Relaxed structures: ReFeP

The outermost plane of Fe on both faces of a (010) film of ReFeP was replaced by Cr, Co or Ru. The film has 24 atoms in its cell. They relaxed, at the in-plane lattice that an earlier step gave it.

A (010) film of ReFeP, about 8 Å thick, spin-polarized, relaxed in PBEsol:
24
Lattice="6.514 0 0 0 5.6951 0 0 0 18.597" pbc="T T F"
P 3.825 1.363 6.408
P 5.946 4.211 6.408
Fe 5.999 2 6.562
Re 1.987 2.73 6.611
Fe 3.772 4.848 6.562
Re 1.27 5.577 6.611
Re 5.422 0.14 8.33
Re 4.349 2.988 8.33
Fe 2.864 0.834 8.406
P 0.809 1.521 8.374
Fe 0.393 3.682 8.406
P 2.448 4.369 8.374
P 4.066 1.326 10.223
Fe 6.121 2.013 10.191
P 5.705 4.174 10.223
Fe 3.65 4.861 10.191
Re 2.165 2.707 10.267
Re 1.092 5.555 10.267
Re 5.244 0.118 11.986
Fe 2.742 0.848 12.035
Re 4.527 2.965 11.986
Fe 0.515 3.695 12.035
P 0.568 1.484 12.189
P 2.689 4.332 12.189

A (010) film of ReFeP, about 8 Å thick, with Cr for the outermost Fe, spin-polarized, relaxed in PBEsol:
24
Lattice="6.514 0 0 0 5.6951 0 0 0 18.783" pbc="T T F"
Cr 5.875 1.533 6.278
Cr 3.896 4.38 6.278
P 3.56 1.038 6.441
P 6.211 3.886 6.441
Re 1.858 2.608 6.677
Re 1.399 5.456 6.677
Re 5.41 0.134 8.365
Re 4.361 2.982 8.365
P 0.777 1.522 8.473
P 2.48 4.369 8.473
Fe 2.827 0.882 8.567
Fe 0.43 3.729 8.567
Fe 6.084 1.966 10.216
Fe 3.687 4.813 10.216
P 4.034 1.326 10.31
P 5.737 4.173 10.31
Re 2.153 2.713 10.418
Re 1.104 5.561 10.418
Re 5.115 0.239 12.106
Re 4.656 3.087 12.106
P 0.303 1.809 12.342
P 2.954 4.657 12.342
Cr 2.618 1.315 12.505
Cr 0.639 4.162 12.505

A (010) film of ReFeP, about 8 Å thick, with Co for the outermost Fe, relaxed in PBEsol:
24
Lattice="6.514 0 0 0 5.6951 0 0 0 18.783" pbc="T T F"
P 3.946 1.372 6.511
P 5.825 4.219 6.511
Co 6.076 2.055 6.722
Re 2.04 2.706 6.706
Co 3.695 4.902 6.722
Re 1.217 5.554 6.706
Re 5.42 0.162 8.429
Re 4.351 3.009 8.429
Fe 2.866 0.832 8.48
P 0.809 1.521 8.465
Fe 0.391 3.68 8.48
P 2.448 4.369 8.465
P 4.066 1.326 10.318
Fe 6.123 2.016 10.303
P 5.705 4.174 10.318
Fe 3.648 4.863 10.303
Re 2.163 2.686 10.354
Re 1.094 5.534 10.354
Re 5.297 0.142 12.077
Co 2.819 0.793 12.061
Re 4.474 2.989 12.077
Co 0.438 3.64 12.061
P 0.689 1.476 12.272
P 2.568 4.323 12.272

A (010) film of ReFeP, about 8 Å thick, with Ru for the outermost Fe, relaxed in PBEsol:
24
Lattice="6.514 0 0 0 5.6951 0 0 0 18.783" pbc="T T F"
P 3.734 1.468 6.412
P 6.037 4.315 6.412
Ru 5.949 2.048 6.508
Ru 3.822 4.896 6.508
Re 1.249 0.045 6.661
Re 2.008 2.892 6.661
Fe 2.866 0.829 8.437
Fe 0.391 3.677 8.437
Re 5.452 0.179 8.459
P 0.803 1.549 8.483
Re 4.319 3.026 8.459
P 2.454 4.397 8.483
P 4.06 1.298 10.3
Fe 6.123 2.018 10.346
Re 2.195 2.669 10.324
P 5.711 4.146 10.3
Fe 3.648 4.866 10.346
Re 1.062 5.517 10.324
Re 4.506 2.803 12.122
Re 5.265 5.65 12.122
Ru 2.692 0.799 12.275
Ru 0.565 3.647 12.275
P 0.477 1.38 12.371
P 2.78 4.227 12.371
